Relaxed structures: Fm-3m NaCl(100) on Fd-3m ZnAl2O4(110)

6 cells of NaCl(100) on 2 of ZnAl2O4(110), with [011] along [001]; the film is strained by +2.7% and −3.2% in the plane and +0.3% along its normal. The learned potential PET-MAD placed the film on the substrate, for up to three pairs of terminations. DFT then relaxed up to 6 Å on each side of the interface, with the rest of the substrate held and the rest of the film rigid, and the same atoms of each slab alone.

The interface (56 Al, 42 Cl, 42 Na, 112 O and 28 Zn atoms), relaxed in r2SCAN+rVV10:
280
Lattice="0 8.0611 0 -11.4001 0 0 0 0 53.76" pbc="T T F"
O -8.534 4.608 7.375
O -2.834 4.608 7.375
O -8.549 1.198 7.858
O -2.849 1.198 7.858
Al -8.547 3.015 7.906
Al -2.847 3.015 7.906
Zn -8.548 5.989 8.684
Zn -2.848 5.989 8.684
O -9.874 2.832 9.132
O -7.227 2.827 9.139
O -4.174 2.832 9.132
O -1.527 2.827 9.139
O -10.03 7.19 9.129
O -7.068 7.191 9.132
O -4.33 7.19 9.129
O -1.368 7.191 9.132
Al -9.834 0.882 9.2
Al -7.265 0.881 9.205
Al -4.134 0.882 9.2
Al -1.565 0.881 9.205
Zn -5.703 3.913 9.264
Zn -0.003 3.913 9.264
O -11.398 0.923 10.19
O -5.698 0.923 10.19
Al -11.399 7.003 10.332
Al -5.699 7.003 10.332
O -8.552 1.16 10.481
O -2.852 1.16 10.481
Al -8.552 3.041 10.6
Al -2.852 3.041 10.6
O -8.55 4.896 10.637
O -2.85 4.896 10.637
O -5.7 5.151 10.639
O 0 5.151 10.639
Zn -5.7 1.968 11.903
Zn 0 1.968 11.903
O -9.841 3.135 11.944
O -7.261 3.135 11.945
O -4.141 3.135 11.944
O -1.56 3.135 11.945
Al -9.962 5.068 11.912
Al -7.139 5.068 11.911
Al -4.261 5.068 11.912
Al -1.439 5.068 11.911
O -10.157 6.94 11.916
O -6.944 6.94 11.917
O -4.457 6.94 11.916
O -1.244 6.94 11.917
Zn -8.55 7.971 11.982
Zn -2.85 7.971 11.982
O -8.55 4.924 13.181
O -2.85 4.924 13.181
O -5.7 5.153 13.181
O 0 5.153 13.181
Al -8.55 3.023 13.343
Al -2.85 3.023 13.343
Al -5.7 7.053 13.343
Al 0 7.053 13.343
O -5.7 0.893 13.505
O 0 0.893 13.505
O -8.55 1.122 13.505
O -2.85 1.122 13.505
Al -9.975 1.008 14.768
Al -7.125 1.008 14.768
Al -4.275 1.008 14.768
Al -1.425 1.008 14.768
O -9.813 2.908 14.768
O -7.287 2.908 14.768
O -4.113 2.908 14.768
O -1.587 2.908 14.768
Zn -5.7 4.03 14.768
Zn 0 4.03 14.768
Zn -8.55 6.046 14.768
Zn -2.85 6.046 14.768
O -10.137 7.168 14.768
O -6.963 7.168 14.768
O -4.437 7.168 14.768
O -1.263 7.168 14.768
O -5.7 0.893 16.031
O 0 0.893 16.031
O -8.55 1.122 16.031
O -2.85 1.122 16.031
Al -8.55 3.023 16.193
Al -2.85 3.023 16.193
Al -5.7 7.053 16.193
Al 0 7.053 16.193
O -8.55 4.924 16.355
O -2.85 4.924 16.355
O -5.7 5.153 16.355
O 0 5.153 16.355
Zn -8.55 0 17.618
Zn -2.85 0 17.618
Zn -5.7 2.015 17.618
Zn 0 2.015 17.618
O -9.813 3.137 17.618
O -7.287 3.137 17.618
O -4.113 3.137 17.618
O -1.587 3.137 17.618
Al -9.975 5.038 17.618
Al -7.125 5.038 17.618
Al -4.275 5.038 17.618
Al -1.425 5.038 17.618
O -10.137 6.939 17.618
O -6.963 6.939 17.618
O -4.437 6.939 17.618
O -1.263 6.939 17.618
O -8.55 4.924 18.881
O -2.85 4.924 18.881
O -5.7 5.153 18.881
O 0 5.153 18.881
Al -8.55 3.023 19.043
Al -2.85 3.023 19.043
Al -5.7 7.053 19.043
Al 0 7.053 19.043
O -5.7 0.893 19.205
O 0 0.893 19.205
O -8.55 1.122 19.205
O -2.85 1.122 19.205
Al -9.975 1.008 20.468
Al -7.125 1.008 20.468
Al -4.275 1.008 20.468
Al -1.425 1.008 20.468
O -9.813 2.908 20.468
O -7.287 2.908 20.468
O -4.113 2.908 20.468
O -1.587 2.908 20.468
Zn -5.7 4.03 20.468
Zn 0 4.03 20.468
Zn -8.55 6.046 20.468
Zn -2.85 6.046 20.468
O -10.137 7.168 20.468
O -6.963 7.168 20.468
O -4.437 7.168 20.468
O -1.263 7.168 20.468
O -5.7 0.893 21.731
O 0 0.893 21.731
O -8.55 1.122 21.731
O -2.85 1.122 21.731
Al -8.55 3.023 21.893
Al -2.85 3.023 21.893
Al -5.7 7.053 21.893
Al 0 7.053 21.893
O -8.55 4.924 22.055
O -2.85 4.924 22.055
O -5.7 5.153 22.055
O 0 5.153 22.055
Zn -8.546 7.966 23.242
Zn -2.854 7.966 23.241
Zn -5.7 2.025 23.306
Zn 0 1.96 23.346
O -9.84 3.139 23.326
O -7.276 3.144 23.265
O -4.124 3.144 23.265
O -1.56 3.139 23.326
Al -7.117 5.05 23.336
Al -4.283 5.05 23.336
Al -9.96 5.065 23.322
Al -1.44 5.065 23.322
O -10.166 6.945 23.344
O -6.951 6.919 23.302
O -4.449 6.919 23.302
O -1.234 6.945 23.344
O -8.552 4.912 24.594
O -2.848 4.912 24.594
O -5.7 5.117 24.639
O 0 5.136 24.611
O -8.59 1.159 24.739
O -2.808 1.157 24.738
Al -8.498 3.048 24.664
Al -2.902 3.047 24.664
Al -5.7 6.987 24.844
O -5.7 0.874 24.88
Al 0 6.992 24.932
O 0 0.989 25.155
Zn 0.001 3.739 25.839
Al -7.207 0.916 25.924
Al -4.192 0.915 25.924
O -7.149 2.776 25.986
O -4.25 2.775 25.985
O -4.363 7.235 26.05
Al -9.781 0.883 26.076
Al -1.618 0.883 26.076
O -10.027 7.184 26.141
O -7.037 7.236 26.05
O -1.372 7.184 26.14
O -9.773 2.892 26.206
O -1.627 2.893 26.205
Zn -5.698 4.151 26.386
Zn -8.473 6.009 26.377
Zn -2.926 6.009 26.376
O -8.421 1.161 27.356
O -2.978 1.16 27.356
Al -8.353 3.02 27.369
Al -3.047 3.019 27.368
O -7.768 4.653 27.563
O -3.635 4.652 27.56
Cl -5.696 2.692 29.32
Na -7.645 0.646 29.482
Na -3.747 0.646 29.482
Cl -9.541 2.938 29.515
Cl -1.853 2.941 29.51
Na -11.395 5.003 29.721
Na -7.518 5.058 29.698
Na -3.875 5.058 29.697
Na -11.396 0.759 29.763
Cl -9.554 6.885 29.758
Cl -5.696 6.948 29.77
Cl -1.837 6.884 29.756
Na -5.694 2.823 32.329
Cl -7.617 0.876 32.404
Cl -3.771 0.876 32.403
Cl -7.577 4.854 32.442
Cl -3.812 4.854 32.441
Cl -11.395 0.903 32.459
Na -9.467 2.876 32.468
Na -1.921 2.876 32.467
Cl -11.395 4.845 32.457
Na -9.485 6.897 32.461
Na -5.694 6.933 32.458
Na -1.904 6.896 32.46
Na -11.394 0.853 35.227
Na -7.594 0.853 35.227
Na -3.794 0.853 35.227
Cl -9.494 2.868 35.227
Cl -5.694 2.868 35.227
Cl -1.894 2.868 35.227
Na -11.394 4.884 35.227
Na -7.594 4.884 35.227
Na -3.794 4.884 35.227
Cl -9.494 6.899 35.227
Cl -5.694 6.899 35.227
Cl -1.894 6.899 35.227
Cl -11.394 0.853 38.011
Cl -7.594 0.853 38.011
Cl -3.794 0.853 38.011
Na -9.494 2.868 38.011
Na -5.694 2.868 38.011
Na -1.894 2.868 38.011
Cl -11.394 4.884 38.011
Cl -7.594 4.884 38.011
Cl -3.794 4.884 38.011
Na -9.494 6.899 38.011
Na -5.694 6.899 38.011
Na -1.894 6.899 38.011
Na -11.394 0.853 40.794
Na -7.594 0.853 40.794
Na -3.794 0.853 40.794
Cl -9.494 2.868 40.794
Cl -5.694 2.868 40.794
Cl -1.894 2.868 40.794
Na -11.394 4.884 40.794
Na -7.594 4.884 40.794
Na -3.794 4.884 40.794
Cl -9.494 6.899 40.794
Cl -5.694 6.899 40.794
Cl -1.894 6.899 40.794
Cl -11.391 0.852 43.564
Cl -7.591 0.852 43.564
Cl -3.791 0.852 43.564
Na -9.483 2.872 43.595
Na -5.683 2.872 43.595
Na -1.883 2.872 43.595
Cl -11.391 4.883 43.564
Cl -7.591 4.883 43.564
Cl -3.791 4.883 43.564
Na -9.483 6.903 43.595
Na -5.683 6.903 43.595
Na -1.883 6.903 43.595
Na -11.39 0.851 46.304
Na -7.59 0.851 46.304
Na -3.79 0.851 46.304
Na -11.39 4.881 46.304
Na -7.59 4.881 46.304
Na -3.79 4.881 46.304
Cl -9.491 2.865 46.412
Cl -5.691 2.865 46.412
Cl -1.891 2.865 46.412
Cl -9.491 6.895 46.412
Cl -5.691 6.895 46.412
Cl -1.891 6.895 46.412

The strained slab of Fm-3m NaCl(100) alone (42 Cl and 42 Na atoms), relaxed in r2SCAN+rVV10:
84
Lattice="0 8.0611 0 -11.4001 0 0 0 0 30.24" pbc="T T F"
Cl -9.485 2.869 6.728
Cl -5.686 2.857 6.721
Cl -1.885 2.87 6.728
Cl -9.487 6.898 6.726
Cl -5.687 6.888 6.722
Cl -1.886 6.898 6.724
Na -11.385 0.854 6.843
Na -7.587 0.851 6.826
Na -3.779 0.852 6.827
Na -11.385 4.885 6.832
Na -7.583 4.883 6.835
Na -3.789 4.882 6.834
Na -9.483 2.866 9.536
Na -5.687 2.861 9.525
Na -1.888 2.867 9.535
Na -9.485 6.897 9.537
Na -5.687 6.898 9.538
Na -1.888 6.896 9.532
Cl -7.587 0.85 9.563
Cl -3.788 0.85 9.563
Cl -11.388 0.851 9.57
Cl -11.387 4.884 9.567
Cl -7.587 4.881 9.568
Cl -3.788 4.881 9.567
Na -11.39 0.853 12.335
Na -7.59 0.853 12.335
Na -3.79 0.853 12.335
Cl -9.49 2.869 12.335
Cl -5.69 2.869 12.335
Cl -1.89 2.869 12.335
Na -11.39 4.884 12.335
Na -7.59 4.884 12.335
Na -3.79 4.884 12.335
Cl -9.49 6.899 12.335
Cl -5.69 6.899 12.335
Cl -1.89 6.899 12.335
Cl -11.39 0.853 15.118
Cl -7.59 0.853 15.118
Cl -3.79 0.853 15.118
Na -9.49 2.869 15.118
Na -5.69 2.869 15.118
Na -1.89 2.869 15.118
Cl -11.39 4.884 15.118
Cl -7.59 4.884 15.118
Cl -3.79 4.884 15.118
Na -9.49 6.899 15.118
Na -5.69 6.899 15.118
Na -1.89 6.899 15.118
Na -11.39 0.853 17.902
Na -7.59 0.853 17.902
Na -3.79 0.853 17.902
Cl -9.49 2.869 17.902
Cl -5.69 2.869 17.902
Cl -1.89 2.869 17.902
Na -11.39 4.884 17.902
Na -7.59 4.884 17.902
Na -3.79 4.884 17.902
Cl -9.49 6.899 17.902
Cl -5.69 6.899 17.902
Cl -1.89 6.899 17.902
Cl -11.386 0.852 20.672
Cl -7.587 0.852 20.672
Cl -3.786 0.852 20.672
Na -9.478 2.873 20.702
Na -5.678 2.873 20.702
Na -1.878 2.873 20.702
Cl -11.386 4.883 20.672
Cl -7.587 4.883 20.672
Cl -3.786 4.883 20.672
Na -9.478 6.903 20.702
Na -5.678 6.903 20.702
Na -1.878 6.903 20.702
Na -11.386 0.851 23.412
Na -7.586 0.851 23.412
Na -3.786 0.851 23.412
Na -11.386 4.882 23.412
Na -7.586 4.882 23.412
Na -3.786 4.882 23.412
Cl -9.487 2.865 23.52
Cl -5.687 2.865 23.52
Cl -1.887 2.865 23.52
Cl -9.487 6.896 23.52
Cl -5.687 6.896 23.52
Cl -1.887 6.896 23.52
